Relaxed surfaces of ScTiZrAgTe6 (P312)

Miller indices refer to the conventional cell with roughly a = 7.0 Å, c = 6.9 Å. A slab's termination, or an adsorbate's site, needn't be the most stable one. Unless it was free, the lattice is the bulk crystal's, which may come from another functional.

A (0001) slab (4 Ag, 4 Sc, 24 Te, 4 Ti and 4 Zr atoms), relaxed in r2SCAN:
40
Lattice="6.9743 0 0 0 12.0798 0 0 0 28.8181" pbc="T T F"
Ag 0.018 0.001 8.078
Te 1.179 2.198 9.237
Te 4.609 8.108 9.241
Te 1.293 9.936 9.222
Te 4.496 12.014 9.225
Te 4.732 4.05 9.251
Te 1.11 5.966 9.259
Zr 6.93 8.015 10.928
Sc 0.02 0.006 10.987
Zr 3.531 2.057 10.957
Ti 6.916 4.105 10.959
Sc 3.465 6.037 10.961
Ti 3.539 9.989 10.974
Te 2.423 12.019 12.612
Te 5.848 2.098 12.655
Te 2.217 3.99 12.651
Te 5.867 5.984 12.69
Te 2.311 8.162 12.651
Te 5.739 10.025 12.653
Ag 0.065 0 14.416
Ag 3.422 6.04 14.402
Te 4.594 12.024 16.128
Te 1.176 2.122 16.167
Te 4.722 3.985 16.165
Te 1.065 5.98 16.206
Te 4.613 8.137 16.163
Te 1.27 10.03 16.167
Ti 6.922 3.949 17.844
Sc 3.468 6.046 17.831
Zr 3.531 1.975 17.89
Zr 6.931 8.097 17.861
Ti 3.546 10.145 17.859
Sc 0.022 12.076 17.857
Te 5.852 2.069 19.577
Te 2.194 3.896 19.596
Te 5.966 5.974 19.594
Te 2.308 8.238 19.581
Te 5.729 10.09 19.567
Te 2.378 12.005 19.559
Ag 3.469 6.041 20.74

A (0001) slab with H added as an adsorbate (4 Ag, 1 H, 4 Sc, 24 Te, 4 Ti and 4 Zr atoms), relaxed in r2SCAN with the first 33 atoms held:
41
Lattice="6.9743 0 0 0 12.0798 0 0 0 28.8181" pbc="T T F"
Ag 0.018 0.001 6.828
Te 1.179 2.198 7.987
Te 4.732 4.05 8.001
Te 1.11 5.966 8.009
Te 4.609 8.108 7.991
Te 1.293 9.936 7.972
Te 4.496 12.014 7.975
Sc 0.02 0.006 9.737
Zr 3.531 2.057 9.707
Ti 6.916 4.105 9.709
Sc 3.465 6.037 9.711
Zr 6.93 8.015 9.678
Ti 3.539 9.989 9.724
Te 5.848 2.098 11.405
Te 2.217 3.99 11.401
Te 5.867 5.984 11.44
Te 2.311 8.162 11.401
Te 5.739 10.025 11.403
Te 2.423 12.019 11.362
Ag 0.065 0 13.166
Ag 3.422 6.04 13.152
Te 1.176 2.122 14.917
Te 4.722 3.985 14.915
Te 4.613 8.137 14.913
Te 1.27 10.03 14.917
Te 4.594 12.024 14.878
Te 1.065 5.98 14.956
Zr 3.531 1.975 16.64
Ti 6.922 3.949 16.594
Sc 3.468 6.046 16.581
Zr 6.931 8.097 16.611
Ti 3.546 10.145 16.609
Sc 0.022 12.076 16.607
Te 5.852 2.076 18.33
Te 5.976 5.969 18.343
Te 5.726 10.096 18.327
H 2.672 10.383 18.257
Te 2.186 3.882 18.366
Te 2.29 8.157 18.364
Te 2.286 0.124 18.471
Ag 3.507 5.976 19.523

A (0001) slab with H added as an adsorbate (4 Ag, 1 H, 4 Sc, 24 Te, 4 Ti and 4 Zr atoms), relaxed in r2SCAN with the first 33 atoms held:
41
Lattice="6.9743 0 0 0 12.0798 0 0 0 28.8181" pbc="T T F"
Ag 0.018 0.001 6.828
Te 1.179 2.198 7.987
Te 4.732 4.05 8.001
Te 1.11 5.966 8.009
Te 4.609 8.108 7.991
Te 1.293 9.936 7.972
Te 4.496 12.014 7.975
Sc 0.02 0.006 9.737
Zr 3.531 2.057 9.707
Ti 6.916 4.105 9.709
Sc 3.465 6.037 9.711
Zr 6.93 8.015 9.678
Ti 3.539 9.989 9.724
Te 5.848 2.098 11.405
Te 2.217 3.99 11.401
Te 5.867 5.984 11.44
Te 2.311 8.162 11.401
Te 5.739 10.025 11.403
Te 2.423 12.019 11.362
Ag 0.065 0 13.166
Ag 3.422 6.04 13.152
Te 1.176 2.122 14.917
Te 4.722 3.985 14.915
Te 4.613 8.137 14.913
Te 1.27 10.03 14.917
Te 4.594 12.024 14.878
Te 1.065 5.98 14.956
Zr 3.531 1.975 16.64
Ti 6.922 3.949 16.594
Sc 3.468 6.046 16.581
Zr 6.931 8.097 16.611
Ti 3.546 10.145 16.609
Sc 0.022 12.076 16.607
Te 5.974 5.978 18.344
Te 2.312 8.236 18.342
Te 5.755 10.106 18.339
Te 5.887 2.072 18.366
Te 2.191 3.888 18.357
Te 2.352 11.882 18.444
H 3.727 1.065 18.464
Ag 3.476 6.034 19.492

A (0001) slab with H added as an adsorbate (4 Ag, 1 H, 4 Sc, 24 Te, 4 Ti and 4 Zr atoms), relaxed in r2SCAN with the first 33 atoms held:
41
Lattice="6.9743 0 0 0 12.0798 0 0 0 28.8181" pbc="T T F"
Ag 0.018 0.001 6.828
Te 1.179 2.198 7.987
Te 4.732 4.05 8.001
Te 1.11 5.966 8.009
Te 4.609 8.108 7.991
Te 1.293 9.936 7.972
Te 4.496 12.014 7.975
Sc 0.02 0.006 9.737
Zr 3.531 2.057 9.707
Ti 6.916 4.105 9.709
Sc 3.465 6.037 9.711
Zr 6.93 8.015 9.678
Ti 3.539 9.989 9.724
Te 5.848 2.098 11.405
Te 2.217 3.99 11.401
Te 5.867 5.984 11.44
Te 2.311 8.162 11.401
Te 5.739 10.025 11.403
Te 2.423 12.019 11.362
Ag 0.065 0 13.166
Ag 3.422 6.04 13.152
Te 1.176 2.122 14.917
Te 4.722 3.985 14.915
Te 4.613 8.137 14.913
Te 1.27 10.03 14.917
Te 4.594 12.024 14.878
Te 1.065 5.98 14.956
Zr 3.531 1.975 16.64
Ti 6.922 3.949 16.594
Sc 3.468 6.046 16.581
Zr 6.931 8.097 16.611
Ti 3.546 10.145 16.609
Sc 0.022 12.076 16.607
Te 5.84 2.045 18.337
Te 5.969 5.97 18.342
Te 2.305 8.242 18.34
Te 5.729 10.097 18.326
Te 2.356 11.999 18.298
Te 2.192 3.889 18.353
Ag 3.471 6.038 19.488
H 2.579 11.919 19.948

A (0001) slab with CO added as an adsorbate (4 Ag, 1 C, 1 O, 4 Sc, 24 Te, 4 Ti and 4 Zr atoms), relaxed in r2SCAN with the first 33 atoms held:
42
Lattice="6.9743 0 0 0 12.0798 0 0 0 28.8181" pbc="T T F"
Ag 0.018 0.001 6.828
Te 1.179 2.198 7.987
Te 4.732 4.05 8.001
Te 1.11 5.966 8.009
Te 4.609 8.108 7.991
Te 1.293 9.936 7.972
Te 4.496 12.014 7.975
Sc 0.02 0.006 9.737
Zr 3.531 2.057 9.707
Ti 6.916 4.105 9.709
Sc 3.465 6.037 9.711
Zr 6.93 8.015 9.678
Ti 3.539 9.989 9.724
Te 5.848 2.098 11.405
Te 2.217 3.99 11.401
Te 5.867 5.984 11.44
Te 2.311 8.162 11.401
Te 5.739 10.025 11.403
Te 2.423 12.019 11.362
Ag 0.065 0 13.166
Ag 3.422 6.04 13.152
Te 1.176 2.122 14.917
Te 4.722 3.985 14.915
Te 4.613 8.137 14.913
Te 1.27 10.03 14.917
Te 4.594 12.024 14.878
Te 1.065 5.98 14.956
Zr 3.531 1.975 16.64
Ti 6.922 3.949 16.594
Sc 3.468 6.046 16.581
Zr 6.931 8.097 16.611
Ti 3.546 10.145 16.609
Sc 0.022 12.076 16.607
Te 5.856 2.071 18.33
Te 2.209 3.932 18.321
Te 5.927 5.975 18.325
Te 2.324 8.203 18.309
Te 5.732 10.089 18.32
Te 2.38 12.005 18.311
Ag 3.469 6.043 19.673
C 3.461 6.015 21.754
O 3.459 5.984 22.882

A (0001) slab (4 Ag, 4 Sc, 24 Te, 4 Ti and 4 Zr atoms), relaxed in HSE06+D4 with the first 33 atoms held:
40
Lattice="6.9743 0 0 0 12.0798 0 0 0 28.8181" pbc="T T F"
Ag 0.018 0.001 6.828
Te 1.179 2.198 7.987
Te 4.732 4.05 8.001
Te 1.11 5.966 8.009
Te 4.609 8.108 7.991
Te 1.293 9.936 7.972
Te 4.496 12.014 7.975
Sc 0.02 0.006 9.737
Zr 3.531 2.057 9.707
Ti 6.916 4.105 9.709
Sc 3.465 6.037 9.711
Zr 6.93 8.015 9.678
Ti 3.539 9.989 9.724
Te 5.848 2.098 11.405
Te 2.217 3.99 11.401
Te 5.867 5.984 11.44
Te 2.311 8.162 11.401
Te 5.739 10.025 11.403
Te 2.423 12.019 11.362
Ag 0.065 0 13.166
Ag 3.422 6.04 13.152
Te 1.176 2.122 14.917
Te 4.722 3.985 14.915
Te 4.613 8.137 14.913
Te 1.27 10.03 14.917
Te 4.594 12.024 14.878
Te 1.065 5.98 14.956
Zr 3.531 1.975 16.64
Ti 6.922 3.949 16.594
Sc 3.468 6.046 16.581
Zr 6.931 8.097 16.611
Ti 3.546 10.145 16.609
Sc 0.022 12.076 16.607
Te 5.853 2.089 18.297
Te 2.191 3.903 18.301
Te 5.971 5.971 18.302
Te 2.317 8.228 18.283
Te 5.719 10.085 18.286
Te 2.386 11.994 18.278
Ag 3.477 6.037 19.503

A (0001) slab with H added as an adsorbate (4 Ag, 1 H, 4 Sc, 24 Te, 4 Ti and 4 Zr atoms), relaxed in HSE06+D4 with the first 33 atoms held:
41
Lattice="6.9743 0 0 0 12.0798 0 0 0 28.8181" pbc="T T F"
Ag 0.018 0.001 6.828
Te 1.179 2.198 7.987
Te 4.732 4.05 8.001
Te 1.11 5.966 8.009
Te 4.609 8.108 7.991
Te 1.293 9.936 7.972
Te 4.496 12.014 7.975
Sc 0.02 0.006 9.737
Zr 3.531 2.057 9.707
Ti 6.916 4.105 9.709
Sc 3.465 6.037 9.711
Zr 6.93 8.015 9.678
Ti 3.539 9.989 9.724
Te 5.848 2.098 11.405
Te 2.217 3.99 11.401
Te 5.867 5.984 11.44
Te 2.311 8.162 11.401
Te 5.739 10.025 11.403
Te 2.423 12.019 11.362
Ag 0.065 0 13.166
Ag 3.422 6.04 13.152
Te 1.176 2.122 14.917
Te 4.722 3.985 14.915
Te 4.613 8.137 14.913
Te 1.27 10.03 14.917
Te 4.594 12.024 14.878
Te 1.065 5.98 14.956
Zr 3.531 1.975 16.64
Ti 6.922 3.949 16.594
Sc 3.468 6.046 16.581
Zr 6.931 8.097 16.611
Ti 3.546 10.145 16.609
Sc 0.022 12.076 16.607
Te 5.847 2.055 18.309
Te 2.183 3.898 18.311
Te 5.968 5.963 18.299
Te 2.311 8.225 18.294
Te 5.723 10.067 18.312
H 0.817 11.681 18.494
Te 2.572 11.973 18.47
Ag 3.478 6.031 19.503

A (0001) slab with CO added as an adsorbate (4 Ag, 1 C, 1 O, 4 Sc, 24 Te, 4 Ti and 4 Zr atoms), relaxed in HSE06+D4 with the first 33 atoms held:
42
Lattice="6.9743 0 0 0 12.0798 0 0 0 28.8181" pbc="T T F"
Ag 0.018 0.001 6.828
Te 1.179 2.198 7.987
Te 4.732 4.05 8.001
Te 1.11 5.966 8.009
Te 4.609 8.108 7.991
Te 1.293 9.936 7.972
Te 4.496 12.014 7.975
Sc 0.02 0.006 9.737
Zr 3.531 2.057 9.707
Ti 6.916 4.105 9.709
Sc 3.465 6.037 9.711
Zr 6.93 8.015 9.678
Ti 3.539 9.989 9.724
Te 5.848 2.098 11.405
Te 2.217 3.99 11.401
Te 5.867 5.984 11.44
Te 2.311 8.162 11.401
Te 5.739 10.025 11.403
Te 2.423 12.019 11.362
Ag 0.065 0 13.166
Ag 3.422 6.04 13.152
Te 1.176 2.122 14.917
Te 4.722 3.985 14.915
Te 4.613 8.137 14.913
Te 1.27 10.03 14.917
Te 4.594 12.024 14.878
Te 1.065 5.98 14.956
Zr 3.531 1.975 16.64
Ti 6.922 3.949 16.594
Sc 3.468 6.046 16.581
Zr 6.931 8.097 16.611
Ti 3.546 10.145 16.609
Sc 0.022 12.076 16.607
Te 5.855 2.092 18.298
Te 2.2 3.927 18.282
Te 5.943 5.972 18.288
Te 2.327 8.207 18.266
Te 5.719 10.084 18.288
Te 2.387 11.993 18.278
Ag 3.475 6.037 19.625
C 3.454 6.046 21.738
O 3.438 6.053 22.858
